Relaxed surfaces of Ti9N8Zn2HgCd (P2/m)

Miller indices refer to the conventional cell with roughly a = 5.2 Å, b = 3.0 Å, c = 30.9 Å, beta = 93.2°. A slab's termination, or an adsorbate's site, needn't be the most stable one. Unless it was free, the lattice is the bulk crystal's, which may come from another functional.

A (001) slab (2 Cd, 2 Hg, 16 N, 18 Ti and 4 Zn atoms), relaxed in r2SCAN:
42
Lattice="3.0001 0 0 0 5.1895 0 0 0 43.0697" pbc="T T F"
Hg 0 1.72 7.318
Cd 1.5 4.32 7.311
Zn 1.5 2.601 9.724
Zn 0 5.184 9.713
Ti 0 1.728 11.858
Ti 1.5 4.325 11.855
N 1.5 0.864 12.964
N 0 3.461 12.965
Ti 0 0.001 14.195
Ti 1.5 2.595 14.193
N 0 1.73 15.437
N 1.5 4.325 15.437
Ti 1.5 0.865 16.666
Ti 0 3.459 16.664
N 0 0 17.867
N 1.5 2.595 17.868
Ti 0 1.73 19.09
Ti 1.5 4.325 19.089
N 1.5 0.865 20.318
N 0 3.46 20.318
Ti 0 0 21.535
Ti 1.5 2.595 21.535
N 0 1.73 22.752
N 1.5 4.325 22.752
Ti 1.5 0.865 23.98
Ti 0 3.459 23.979
N 0 0 25.202
N 1.5 2.594 25.202
Ti 0 1.73 26.406
Ti 1.5 4.325 26.403
N 1.5 0.864 27.632
N 0 3.459 27.632
Ti 1.5 2.595 28.877
Ti 0 5.188 28.875
N 0 1.729 30.105
N 1.5 4.325 30.105
Ti 1.5 0.864 31.215
Ti 0 3.461 31.211
Zn 1.5 2.589 33.345
Zn 0 0.006 33.357
Cd 1.5 0.87 35.759
Hg 0 3.47 35.752

A (11-3) slab (10 Cd, 10 Hg, 80 N, 90 Ti and 20 Zn atoms), relaxed in r2SCAN with the first 80 atoms held:
210
Lattice="5.9943 0 0 0.0517 31.6946 0 0 0 27.3695" pbc="T T F"
Cd 4.562 18.048 11.319
Hg 1.556 18.142 11.292
N 1.491 9.694 11.379
N 4.488 9.696 11.379
Ti 1.548 25.095 11.498
Ti 4.545 25.097 11.498
N 2.991 4.719 11.612
N 5.988 4.719 11.612
N 1.546 31.458 11.841
N 4.542 31.458 11.84
Ti 2.986 10.97 11.978
Ti 5.986 10.969 11.98
N 0.049 26.499 12.07
N 3.046 26.499 12.07
Ti 1.491 6.08 12.193
Ti 4.489 6.081 12.193
Zn 4.46 13.245 12.339
Ti 2.991 1.141 12.418
Ti 5.988 1.141 12.418
Zn 1.514 13.266 12.365
Zn 1.575 20.732 12.496
Zn 4.521 20.711 12.471
Ti 1.545 27.895 12.642
Ti 4.543 27.897 12.642
N 2.988 7.478 12.766
N 5.986 7.477 12.766
Ti 0.048 23.007 12.856
Ti 3.049 23.007 12.858
N 1.492 2.519 12.995
N 4.489 2.519 12.995
N 3.043 29.257 13.223
N 6.04 29.257 13.223
Ti 1.489 8.88 13.337
Ti 4.486 8.881 13.337
Hg 4.478 15.834 13.543
Cd 1.472 15.928 13.517
N 1.547 24.281 13.457
N 4.544 24.282 13.456
Ti 2.989 3.912 13.569
Ti 5.986 3.911 13.569
Hg 0.054 18.712 13.826
Ti 1.544 30.635 13.801
Ti 4.541 30.636 13.801
N 2.986 10.266 13.913
N 5.983 10.265 13.913
Cd 3.061 18.619 13.853
Ti 0.047 25.666 14.032
Ti 3.044 25.667 14.032
N 1.489 5.289 14.146
N 4.487 5.289 14.146
N 2.989 0.333 14.374
N 5.987 0.333 14.375
Ti 1.484 11.54 14.512
Ti 4.485 11.539 14.514
N 1.544 27.069 14.604
N 4.541 27.07 14.604
Ti 2.988 6.651 14.727
Ti 5.984 6.65 14.727
Zn 2.958 13.815 14.873
Zn 6.006 13.836 14.899
Ti 1.49 1.711 14.952
Ti 4.487 1.711 14.952
Zn 0.073 21.302 15.03
Zn 3.019 21.281 15.005
Ti 3.041 28.467 15.176
Ti 6.038 28.466 15.176
N 1.487 8.048 15.299
N 4.484 8.048 15.3
Ti 1.547 23.577 15.392
Ti 4.541 23.578 15.389
N 2.987 3.089 15.529
N 5.985 3.089 15.529
N 1.542 29.828 15.757
N 4.539 29.828 15.757
Ti 5.982 9.45 15.871
Ti 2.984 9.451 15.871
N 0.045 24.851 15.991
N 3.042 24.852 15.99
Hg 2.977 16.405 16.077
Cd 5.965 16.498 16.051
Ti 5.991 0.34 7.546
Zn 1.558 19.604 7.774
Zn 4.547 19.619 7.767
Ti 1.544 26.848 7.794
Ti 4.547 26.847 7.795
N 2.992 6.582 7.903
N 5.986 6.586 7.91
N 1.411 1.481 7.966
N 4.573 1.478 7.969
Hg 3.055 17.278 7.996
Ti 0.055 21.876 7.966
Ti 3.046 21.879 7.964
N 0.048 28.116 8.108
N 3.045 28.135 8.104
Hg 1.489 14.448 8.198
Cd 0.08 17.239 8.255
N 4.548 23.145 8.326
N 1.548 23.151 8.32
Ti 1.497 7.658 8.402
Ti 4.483 7.655 8.393
Cd 4.478 14.653 8.37
Ti 2.992 2.664 8.626
Ti 5.987 2.813 8.725
N 2.99 9.228 8.847
N 5.99 9.233 8.846
Ti 1.573 29.436 8.845
Ti 4.515 29.437 8.846
Ti 0.051 24.471 8.986
Ti 3.046 24.468 8.989
N 1.499 4.117 9.096
N 4.482 4.119 9.084
N 6.041 30.91 9.205
N 3.043 30.844 9.32
Ti 2.989 5.451 9.504
Ti 5.988 5.506 9.519
Ti 1.493 10.372 9.465
Ti 4.489 10.365 9.465
N 1.547 25.917 9.537
N 4.546 25.918 9.537
Ti 1.548 0.501 9.856
Ti 4.435 0.495 9.851
Zn 3.034 12.716 9.862
Zn 5.957 12.704 9.856
Zn 3.074 20.117 10.088
Zn 6.023 20.107 10.074
Ti 0.05 27.291 10.146
Ti 3.045 27.284 10.146
N 1.492 6.91 10.227
N 4.488 6.908 10.228
Ti 1.549 22.407 10.34
Ti 4.547 22.408 10.343
N 2.991 1.937 10.463
N 5.988 1.954 10.482
N 1.541 28.697 10.702
N 4.548 28.699 10.702
Ti 2.989 8.328 10.861
Ti 5.987 8.335 10.863
Cd 2.963 15.431 10.922
Hg 5.993 15.379 10.91
N 0.05 23.723 10.921
N 3.047 23.723 10.921
Ti 1.501 3.359 11.111
Ti 4.478 3.356 11.098
Ti 6.041 30.124 11.218
Ti 3.041 30.064 11.324
Ti 4.489 4.483 16.046
Ti 1.489 4.423 16.152
Ti 3.053 31.191 16.272
Ti 6.028 31.187 16.258
N 1.485 10.823 16.448
N 4.483 10.824 16.449
Cd 1.569 19.116 16.447
Hg 4.534 19.168 16.459
Ti 1.543 26.212 16.506
Ti 4.54 26.219 16.509
N 2.982 5.848 16.667
N 5.989 5.849 16.668
N 1.49 0.898 16.888
N 4.487 0.915 16.907
Ti 2.983 12.14 17.03
Ti 5.981 12.139 17.027
N 3.042 27.639 17.142
N 6.038 27.637 17.142
Ti 1.487 7.256 17.223
Ti 4.484 7.262 17.224
Zn 1.459 14.43 17.283
Zn 4.505 14.439 17.295
Ti 3.044 2.357 17.519
Ti 5.93 2.35 17.513
Zn 1.502 21.831 17.507
Zn 4.566 21.842 17.514
N 2.984 8.629 17.833
N 5.983 8.629 17.833
Ti 0.044 24.178 17.907
Ti 3.04 24.18 17.903
Ti 1.542 29.04 17.851
Ti 4.541 29.096 17.865
N 4.487 3.702 18.05
N 1.488 3.637 18.165
N 3.048 30.428 18.285
N 6.031 30.43 18.273
Ti 1.487 10.076 18.383
Ti 4.482 10.079 18.381
Ti 3.015 5.11 18.524
Ti 5.957 5.111 18.524
N 1.541 25.315 18.522
N 4.539 25.317 18.524
Ti 1.491 0.039 18.645
Ti 4.486 0.188 18.744
N 2.984 11.395 19.049
N 5.979 11.402 19.044
Cd 0.053 19.899 19
Ti 3.047 26.891 18.977
Ti 6.033 26.889 18.967
Cd 4.454 17.306 19.115
Hg 3.042 20.091 19.172
N 1.488 6.43 19.261
N 4.485 6.412 19.266
N 0.073 1.371 19.403
N 2.905 1.374 19.4
Ti 1.487 12.667 19.407
Ti 4.477 12.671 19.403
Hg 1.476 17.27 19.372
N 1.544 27.961 19.459
N 4.538 27.965 19.466
Ti 2.982 7.699 19.575
Ti 5.986 7.7 19.575
Zn 2.973 14.942 19.595
Zn 5.981 14.928 19.602
Ti 1.488 2.512 19.823

A (103) slab (6 Cd, 6 Hg, 48 N, 54 Ti and 12 Zn atoms), relaxed in r2SCAN with the first 58 atoms held:
126
Lattice="3.0001 0 0 0 35.3972 0 0 0 28.789" pbc="T T F"
N 0 0.678 11.521
Ti 1.5 2.147 11.692
N 0 3.65 11.846
Cd 1.5 15.84 11.883
Ti 1.5 5.157 11.996
Ti 0 21.043 11.975
Zn 0 10.33 12.051
N 0 6.649 12.155
Zn 1.5 18.737 12.234
N 1.5 22.435 12.188
Ti 0 23.926 12.348
Ti 1.5 8.042 12.373
Hg 0 13.152 12.499
N 1.5 25.432 12.499
Ti 0 26.934 12.654
N 1.5 28.404 12.824
Ti 0 29.889 12.986
N 1.5 31.387 13.143
Ti 0 32.871 13.305
N 1.5 34.355 13.468
Ti 0 0.457 13.625
N 1.5 1.941 13.787
Ti 0 3.411 13.957
N 1.5 4.913 14.112
Hg 0 17.194 14.112
Ti 1.5 22.303 14.238
Ti 0 6.419 14.263
N 1.5 7.91 14.423
Zn 1.5 11.609 14.377
N 0 23.697 14.456
Ti 0 9.302 14.636
Zn 0 20.015 14.56
Ti 1.5 25.188 14.615
Cd 1.5 14.505 14.728
N 0 26.696 14.765
Ti 1.5 28.198 14.919
N 0 29.667 15.09
Ti 1.5 31.151 15.253
N 0 32.65 15.409
Ti 1.5 34.134 15.572
N 0 0.222 15.735
Ti 1.5 1.72 15.891
N 0 3.204 16.054
Ti 1.5 4.673 16.225
N 0 6.176 16.379
Cd 1.5 18.366 16.416
Ti 1.5 7.683 16.529
Ti 0 23.569 16.508
Zn 0 12.856 16.585
N 0 9.175 16.689
N 1.5 24.961 16.722
Zn 1.5 21.263 16.767
Ti 1.5 10.568 16.906
Ti 0 26.452 16.881
Hg 0 15.678 17.033
N 1.5 27.958 17.032
Ti 0 29.46 17.187
N 1.5 30.93 17.357
Cd 1.5 12.62 6.84
Ti 0 18.753 7.539
N 1.5 20.081 7.547
Hg 0 10.232 7.911
Zn 1.5 16.522 7.85
Ti 0 21.534 7.931
N 1.5 23.02 7.954
Ti 0 24.453 8.268
N 1.5 25.934 8.254
Ti 0 27.401 8.586
N 1.5 28.898 8.578
Hg 0 14.418 8.906
Ti 0 30.354 8.913
N 1.5 31.85 8.901
Ti 0 33.302 9.229
N 1.5 34.808 9.221
Ti 0 0.882 9.545
N 1.5 2.359 9.527
Ti 1.5 19.794 9.682
N 1.5 5.33 9.816
Ti 0 3.803 9.859
Zn 1.5 9.01 9.862
N 0 21.231 9.928
Ti 0 6.646 10.111
Zn 0 17.488 10.064
Ti 1.5 22.692 10.119
Cd 1.5 12.021 10.15
N 0 24.203 10.229
Ti 1.5 25.723 10.423
N 0 27.171 10.566
Ti 1.5 28.619 10.744
N 0 30.134 10.873
Ti 1.5 31.631 11.077
N 0 33.102 11.201
Ti 1.5 34.58 11.388
Ti 0 32.425 17.49
N 1.5 33.903 17.677
Ti 0 35.376 17.801
N 1.5 1.475 18.005
Ti 0 2.99 18.134
N 1.5 4.439 18.312
Ti 0 5.889 18.455
N 1.5 7.408 18.648
Ti 0 8.917 18.761
Zn 1.5 14.081 18.789
Ti 1.5 24.95 18.77
N 1.5 10.378 18.95
Hg 0 19.806 18.953
Zn 0 22.529 18.979
Ti 1.5 27.798 19.019
N 0 26.264 19.064
Ti 0 11.81 19.186
N 0 29.243 19.35
Ti 1.5 30.722 19.332
Cd 1.5 17.242 19.639
Ti 1.5 33.703 19.649
N 0 32.196 19.656
Ti 1.5 1.256 19.965
N 0 35.156 19.977
N 0 2.713 20.3
Ti 1.5 4.211 20.292
N 0 5.68 20.624
Ti 1.5 7.164 20.611
N 0 8.599 20.926
Ti 1.5 10.089 20.948
Zn 0 15.128 20.874
N 0 11.552 21.322
Ti 1.5 12.885 21.315

A (11-3) slab (10 Cd, 10 Hg, 80 N, 90 Ti and 20 Zn atoms), relaxed in r2SCAN with the first 106 atoms held:
210
Lattice="5.9943 0 0 0.0517 31.6946 0 0 0 29.4399" pbc="T T F"
N 2.993 1.948 11.612
N 5.99 1.948 11.612
N 1.548 28.687 11.84
N 4.545 28.687 11.84
Ti 2.99 8.309 11.954
Ti 5.988 8.31 11.954
Cd 2.974 15.358 12.134
N 0.051 23.712 12.073
N 3.048 23.71 12.074
Ti 1.493 3.341 12.185
Ti 4.49 3.341 12.185
Hg 5.98 15.264 12.16
Hg 1.556 18.142 12.443
Ti 0.049 30.065 12.418
Ti 3.045 30.064 12.418
N 1.491 9.694 12.53
N 4.488 9.696 12.53
Cd 4.562 18.048 12.469
Ti 1.548 25.095 12.649
Ti 4.545 25.097 12.649
N 2.991 4.719 12.763
N 5.988 4.719 12.763
N 1.546 31.458 12.991
N 4.542 31.458 12.991
Ti 2.986 10.97 13.129
Ti 5.986 10.969 13.131
N 0.049 26.499 13.221
N 3.046 26.499 13.221
Ti 1.491 6.08 13.344
Ti 4.489 6.081 13.344
Zn 4.46 13.245 13.49
Zn 1.514 13.266 13.516
Ti 2.991 1.141 13.569
Ti 5.988 1.141 13.569
Zn 1.575 20.732 13.647
Zn 4.521 20.711 13.622
Ti 1.545 27.895 13.793
Ti 4.543 27.897 13.793
N 2.988 7.478 13.916
N 5.986 7.477 13.917
Ti 0.048 23.007 14.006
Ti 3.049 23.007 14.009
N 1.492 2.519 14.146
N 4.489 2.519 14.146
N 3.043 29.257 14.374
N 6.04 29.257 14.374
Ti 1.489 8.88 14.488
Ti 4.486 8.881 14.488
N 1.547 24.281 14.608
N 4.544 24.282 14.607
Ti 2.989 3.912 14.719
Ti 5.986 3.911 14.719
Hg 4.478 15.834 14.694
Cd 1.472 15.928 14.668
Cd 3.061 18.619 15.003
Hg 0.054 18.712 14.977
Ti 1.544 30.635 14.952
Ti 4.541 30.636 14.952
N 2.986 10.266 15.063
N 5.983 10.265 15.064
Ti 0.047 25.666 15.183
Ti 3.044 25.667 15.183
N 1.489 5.289 15.297
N 4.487 5.289 15.297
N 2.989 0.333 15.525
N 5.987 0.333 15.525
Ti 1.484 11.54 15.663
Ti 4.485 11.539 15.665
N 1.544 27.069 15.755
N 4.541 27.07 15.754
Ti 2.988 6.651 15.878
Ti 5.984 6.65 15.878
Zn 2.958 13.815 16.024
Zn 6.006 13.836 16.049
Ti 1.49 1.711 16.102
Ti 4.487 1.711 16.102
Zn 0.073 21.302 16.181
Zn 3.019 21.281 16.155
Ti 3.041 28.467 16.327
Ti 6.038 28.466 16.327
N 1.487 8.048 16.45
N 4.484 8.048 16.45
Ti 1.547 23.577 16.542
Ti 4.541 23.578 16.54
N 2.987 3.089 16.68
N 5.985 3.089 16.68
N 1.542 29.828 16.908
N 4.539 29.828 16.908
Ti 5.982 9.45 17.022
Ti 2.984 9.451 17.022
N 0.045 24.851 17.141
N 3.042 24.852 17.141
Hg 2.977 16.405 17.228
Cd 5.965 16.498 17.202
Ti 1.487 4.482 17.253
Ti 4.484 4.481 17.253
Cd 1.559 19.189 17.537
Hg 4.547 19.283 17.511
Ti 3.04 31.206 17.486
Ti 6.037 31.205 17.486
N 1.485 10.836 17.597
N 4.482 10.835 17.598
Ti 1.542 26.237 17.717
Ti 4.539 26.236 17.717
N 2.985 5.86 17.831
N 5.982 5.86 17.831
Ti 0.049 29.123 7.568
Ti 3.046 29.123 7.568
Ti 1.55 24.049 7.731
Ti 4.546 24.048 7.731
N 1.547 30.415 7.904
N 4.544 30.414 7.904
N 0.05 25.357 8.101
N 3.047 25.357 8.101
Ti 2.993 0.04 8.657
Ti 5.991 0.04 8.657
Ti 1.548 26.689 8.728
Ti 4.545 26.688 8.729
Ti 0.053 21.894 8.92
Ti 3.047 21.9 8.917
Zn 1.565 19.585 8.998
Zn 4.541 19.593 9.022
N 1.494 1.457 9.064
N 4.492 1.457 9.064
Hg 3.059 17.267 9.201
N 0.049 28.141 9.275
N 3.046 28.141 9.275
Hg 1.498 14.516 9.425
Cd 4.491 14.656 9.541
Cd 0.078 17.235 9.511
N 1.549 23.131 9.53
N 4.548 23.13 9.53
Ti 2.993 2.741 9.775
Ti 5.99 2.741 9.775
Ti 1.547 29.507 9.918
Ti 4.544 29.507 9.918
Ti 0.051 24.526 10.129
Ti 3.047 24.526 10.129
N 1.493 4.183 10.198
N 4.49 4.183 10.198
N 2.989 9.323 10.18
N 5.99 9.326 10.181
N 3.045 30.912 10.475
N 6.042 30.912 10.475
Ti 4.488 10.347 10.59
Ti 1.493 10.351 10.595
N 1.548 25.955 10.667
N 4.545 25.954 10.667
Ti 2.991 5.502 10.926
Ti 5.988 5.502 10.926
Zn 3.028 12.732 11.018
Zn 5.96 12.711 10.99
Ti 1.495 0.588 11.069
Ti 4.492 0.588 11.069
Zn 0.043 20.172 11.229
Ti 0.049 27.348 11.213
Ti 3.046 27.347 11.213
Zn 3.06 20.185 11.265
N 1.492 6.866 11.412
N 4.489 6.866 11.411
Ti 4.548 22.448 11.454
Ti 1.549 22.452 11.454
N 1.489 0.948 18.032
N 4.486 0.948 18.032
Ti 2.984 12.092 18.233
Ti 5.979 12.096 18.233
N 3.041 27.616 18.189
N 6.038 27.616 18.189
Ti 1.487 7.197 18.37
Ti 4.483 7.196 18.37
Zn 1.474 14.355 18.419
Ti 2.987 2.316 18.519
Ti 5.984 2.316 18.519
Zn 4.489 14.371 18.462
Zn 1.499 21.806 18.657
Zn 4.576 21.826 18.684
Ti 1.541 29.101 18.768
Ti 4.538 29.101 18.768
N 2.984 8.58 18.971
N 5.981 8.581 18.971
Ti 0.045 24.189 19.079
Ti 3.04 24.183 19.074
N 1.488 3.622 19.242
N 4.485 3.622 19.242
N 3.041 30.183 19.21
N 6.038 30.183 19.21
Ti 1.485 10.01 19.544
Ti 4.482 10.01 19.543
N 1.545 25.214 19.478
N 4.537 25.21 19.477
Ti 2.985 5.067 19.668
Ti 5.982 5.067 19.668
Cd 4.454 17.266 20.138
Cd 0.043 19.851 20.127
N 2.984 11.379 20.157
N 5.979 11.379 20.157
Hg 3.036 20.008 20.24
N 1.486 6.356 20.394
N 4.483 6.357 20.394
Hg 1.473 17.236 20.462
Zn 2.967 14.911 20.696
Zn 5.988 14.902 20.671
Ti 2.984 7.751 20.778
Ti 5.982 7.751 20.778
Ti 1.485 12.594 20.785
Ti 4.48 12.6 20.78
N 1.485 9.081 21.54
N 4.483 9.081 21.54
Ti 2.983 10.374 21.917
Ti 5.981 10.375 21.918

A (102) slab (6 Cd, 6 Hg, 48 N, 54 Ti and 12 Zn atoms), relaxed in r2SCAN with the first 84 atoms held:
126
Lattice="3.0001 0 0 0 33.1823 0 0 0 32.6612" pbc="T T F"
Hg 0 13.758 11.627
N 0 27.881 11.615
Ti 0 3.909 11.741
Ti 1.5 29.329 11.979
N 1.5 5.376 12.1
Zn 1.5 19.327 12.128
Ti 0 21.647 12.186
N 0 30.793 12.338
Ti 0 6.848 12.455
N 1.5 22.997 12.588
Ti 1.5 32.241 12.702
N 1.5 8.303 12.817
Ti 0 24.452 12.949
N 0 0.507 13.067
Ti 0 9.652 13.218
Zn 1.5 11.973 13.276
N 1.5 25.923 13.304
Ti 1.5 1.97 13.425
Ti 0 27.39 13.663
N 0 3.418 13.79
Hg 0 17.541 13.777
Cd 1.5 14.794 14.02
N 1.5 28.823 14.032
Ti 1.5 4.85 14.16
Ti 0 30.271 14.396
N 0 6.317 14.518
Zn 0 20.276 14.606
Ti 1.5 22.586 14.6
N 1.5 31.734 14.756
Ti 1.5 7.79 14.872
N 0 23.937 15.006
Ti 0 0 15.12
N 0 9.246 15.234
Ti 1.5 25.392 15.368
N 1.5 1.448 15.484
Ti 1.5 10.596 15.64
Zn 0 12.907 15.634
N 0 26.865 15.722
Ti 0 2.911 15.844
Ti 1.5 28.332 16.08
N 1.5 4.359 16.207
Cd 1.5 18.388 16.22
Hg 0 15.641 16.463
N 0 29.764 16.45
Ti 0 5.792 16.577
Ti 1.5 31.212 16.815
N 1.5 7.259 16.936
Zn 1.5 21.21 16.964
Ti 0 23.53 17.022
N 0 32.676 17.173
Ti 0 8.731 17.291
N 1.5 24.88 17.423
Ti 1.5 0.941 17.538
N 1.5 10.186 17.652
Ti 0 26.335 17.785
N 0 2.39 17.902
Ti 0 11.535 18.054
Zn 1.5 13.856 18.112
N 1.5 27.806 18.14
Ti 1.5 3.853 18.261
Ti 0 29.273 18.499
N 0 5.301 18.625
Hg 0 19.424 18.612
Cd 1.5 16.677 18.856
N 1.5 30.706 18.868
Ti 1.5 6.733 18.996
Ti 0 32.154 19.232
N 0 8.2 19.353
Zn 0 22.159 19.442
Ti 1.5 24.469 19.436
N 1.5 0.435 19.592
Ti 1.5 9.673 19.708
N 0 25.82 19.842
Ti 0 1.883 19.956
N 0 11.129 20.07
Ti 1.5 27.275 20.204
N 1.5 3.331 20.32
Ti 1.5 12.479 20.475
Zn 0 14.79 20.47
N 0 28.748 20.558
Ti 0 4.794 20.68
Ti 1.5 30.215 20.916
N 1.5 6.242 21.043
Cd 1.5 20.271 21.056
Ti 0 20.039 7.521
N 1.5 21.313 7.639
Ti 0 22.698 8.253
N 1.5 24.156 8.47
Ti 0 25.529 8.976
N 1.5 26.996 9.159
Ti 1.5 20.718 9.727
Ti 0 28.399 9.687
Zn 0 18.437 9.904
N 1.5 29.886 9.881
N 0 22.113 10.19
Ti 0 31.283 10.41
Ti 1.5 23.539 10.574
N 1.5 32.768 10.603
Cd 1.5 16.247 10.764
N 0 25.011 10.889
Ti 0 0.989 11.129
N 1.5 2.499 11.281
Ti 1.5 26.479 11.278
Ti 0 7.646 21.378
N 0 31.626 21.376
Ti 1.5 33.135 21.53
Hg 0 17.72 21.653
N 1.5 9.117 21.774
Zn 1.5 22.927 21.754
N 0 1.358 22.055
Ti 0 10.592 22.092
Ti 1.5 2.842 22.249
N 1.5 12.012 22.475
N 0 4.241 22.776
Zn 1.5 15.669 22.803
Ti 0 13.386 22.911
Ti 1.5 5.733 22.972
N 0 7.137 23.499
Hg 0 21.335 23.602
Ti 1.5 8.606 23.687
N 0 9.983 24.195
Ti 1.5 11.455 24.418
Cd 1.5 18.785 24.465
N 0 12.852 24.992
Zn 0 16.456 25.094
Ti 1.5 14.17 25.167

A (102) slab (10 Cd, 10 Hg, 80 N, 90 Ti and 20 Zn atoms), relaxed in r2SCAN with the first 84 atoms held:
210
Lattice="3.0001 0 0 0 33.1823 0 0 0 42.3328" pbc="T T F"
Hg 0 15.641 16.463
N 0 29.764 16.45
Ti 0 5.792 16.577
Ti 1.5 31.212 16.815
N 1.5 7.259 16.936
Zn 1.5 21.21 16.964
Ti 0 23.53 17.022
N 0 32.676 17.173
Ti 0 8.731 17.291
N 1.5 24.88 17.423
Ti 1.5 0.941 17.538
N 1.5 10.186 17.652
Ti 0 26.335 17.785
N 0 2.39 17.902
Ti 0 11.535 18.054
Zn 1.5 13.856 18.112
N 1.5 27.806 18.14
Ti 1.5 3.853 18.261
Ti 0 29.273 18.499
N 0 5.301 18.625
Hg 0 19.424 18.612
Cd 1.5 16.677 18.856
N 1.5 30.706 18.868
Ti 1.5 6.733 18.996
Ti 0 32.154 19.232
N 0 8.2 19.353
Zn 0 22.159 19.442
Ti 1.5 24.469 19.436
N 1.5 0.435 19.592
Ti 1.5 9.673 19.708
N 0 25.82 19.842
Ti 0 1.883 19.956
N 0 11.129 20.07
Ti 1.5 27.275 20.204
N 1.5 3.331 20.32
Ti 1.5 12.479 20.475
Zn 0 14.79 20.47
N 0 28.748 20.558
Ti 0 4.794 20.68
Ti 1.5 30.215 20.916
N 1.5 6.242 21.043
Cd 1.5 20.271 21.056
Hg 0 17.524 21.299
N 0 31.647 21.286
Ti 0 7.675 21.413
Ti 1.5 33.095 21.65
N 1.5 9.142 21.771
Zn 1.5 23.093 21.799
Ti 0 25.413 21.858
N 0 1.376 22.009
Ti 0 10.614 22.127
N 1.5 26.763 22.259
Ti 1.5 2.824 22.374
N 1.5 12.069 22.488
Ti 0 28.218 22.621
N 0 4.273 22.738
Ti 0 13.418 22.89
Zn 1.5 15.739 22.948
N 1.5 29.689 22.976
Ti 1.5 5.736 23.097
Ti 0 31.156 23.335
Hg 0 21.307 23.448
N 0 7.184 23.461
Cd 1.5 18.56 23.691
N 1.5 32.589 23.704
Ti 1.5 8.616 23.832
Ti 0 0.855 24.068
N 0 10.083 24.189
Zn 0 24.042 24.278
Ti 1.5 26.352 24.272
N 1.5 2.318 24.428
Ti 1.5 11.556 24.544
N 0 27.703 24.678
Ti 0 3.766 24.792
N 0 13.012 24.906
Ti 1.5 29.158 25.039
N 1.5 5.214 25.156
Ti 1.5 14.362 25.311
Zn 0 16.673 25.306
N 0 30.631 25.394
Ti 0 6.677 25.516
Ti 1.5 32.098 25.752
N 1.5 8.125 25.879
Cd 1.5 22.154 25.892
Ti 0 20.084 7.511
N 1.5 21.359 7.635
Ti 0 22.744 8.255
N 1.5 24.2 8.481
Ti 0 25.568 8.996
N 1.5 27.034 9.182
Ti 1.5 20.753 9.72
Ti 0 28.438 9.712
Zn 0 18.436 9.847
N 1.5 29.915 9.907
N 0 22.153 10.184
Cd 1.5 16.075 10.313
Ti 0 31.31 10.428
Ti 1.5 23.579 10.584
N 1.5 32.787 10.619
N 0 25.052 10.907
Ti 0 0.994 11.143
N 1.5 2.484 11.346
Ti 1.5 26.52 11.303
Hg 0 13.612 11.433
N 0 27.936 11.641
Ti 0 3.892 11.865
Ti 1.5 29.345 12.017
N 1.5 5.347 12.058
Zn 1.5 19.378 12.149
Ti 0 21.695 12.17
N 0 30.821 12.347
Ti 0 6.728 12.575
N 1.5 23.021 12.609
N 1.5 8.246 12.743
Ti 1.5 32.273 12.742
Ti 0 24.49 12.965
N 0 0.523 13.073
Hg 0 17.211 13.068
Ti 0 9.512 13.19
Zn 1.5 11.915 13.184
N 1.5 25.951 13.341
Ti 1.5 1.952 13.46
Ti 0 27.412 13.662
N 0 3.411 13.795
Cd 1.5 14.766 13.966
N 1.5 28.84 14.065
Ti 1.5 4.841 14.189
Ti 0 30.298 14.406
N 0 6.297 14.52
Zn 0 20.221 14.529
Ti 1.5 22.583 14.605
N 1.5 31.74 14.779
Ti 1.5 7.775 14.897
N 0 23.944 15.006
Ti 0 0.005 15.109
N 0 9.227 15.208
Ti 1.5 25.395 15.383
N 1.5 1.45 15.505
Ti 1.5 10.584 15.619
Zn 0 12.895 15.592
N 0 26.876 15.724
Ti 0 2.914 15.851
Cd 1.5 18.272 15.945
Ti 1.5 28.338 16.109
N 1.5 4.353 16.227
N 0 0.357 26.1
Ti 0 9.553 26.22
Hg 0 19.474 26.302
Ti 1.5 1.799 26.477
N 1.5 11.014 26.607
Zn 1.5 24.987 26.66
Ti 0 27.324 26.733
N 0 3.26 26.824
Ti 0 12.494 26.951
Ti 1.5 4.704 27.219
N 1.5 28.663 27.155
N 1.5 13.945 27.328
Ti 0 30.114 27.431
N 0 6.151 27.55
Ti 0 15.303 27.724
N 1.5 31.597 27.81
Ti 1.5 7.597 27.923
Zn 1.5 17.646 27.852
Ti 0 33.058 28.139
N 0 9.052 28.266
Hg 0 23.152 28.27
N 1.5 1.304 28.534
Ti 1.5 10.477 28.67
Ti 0 2.762 28.869
Cd 1.5 20.555 28.944
N 0 11.94 28.993
Zn 0 25.961 29.121
Ti 1.5 28.382 29.226
N 1.5 4.191 29.256
Ti 1.5 13.403 29.37
Ti 0 5.622 29.587
N 0 29.688 29.572
N 0 14.865 29.732
Ti 1.5 31.186 29.758
N 1.5 7.072 29.983
Ti 1.5 16.194 30.175
Ti 0 8.548 30.316
Zn 0 18.536 30.26
N 0 32.559 30.272
Ti 1.5 0.829 30.465
N 1.5 9.955 30.691
Cd 1.5 23.823 30.743
N 0 2.234 30.983
Ti 0 11.368 31.03
Ti 1.5 3.72 31.187
N 1.5 12.835 31.432
Zn 1.5 26.54 31.353
N 0 5.109 31.711
Ti 0 14.306 31.766
Hg 0 21.488 31.763
Ti 1.5 6.583 31.903
N 1.5 15.721 32.168
N 0 7.976 32.424
Ti 1.5 9.454 32.621
Ti 0 17.077 32.631
Zn 1.5 19.348 32.604
N 0 10.854 33.152
Ti 1.5 12.316 33.345
Hg 0 25.069 33.304
N 0 13.682 33.869
Ti 1.5 15.144 34.109
Cd 1.5 22.574 34.444
N 0 16.536 34.71
Ti 1.5 17.843 34.916
Zn 0 20.156 34.897
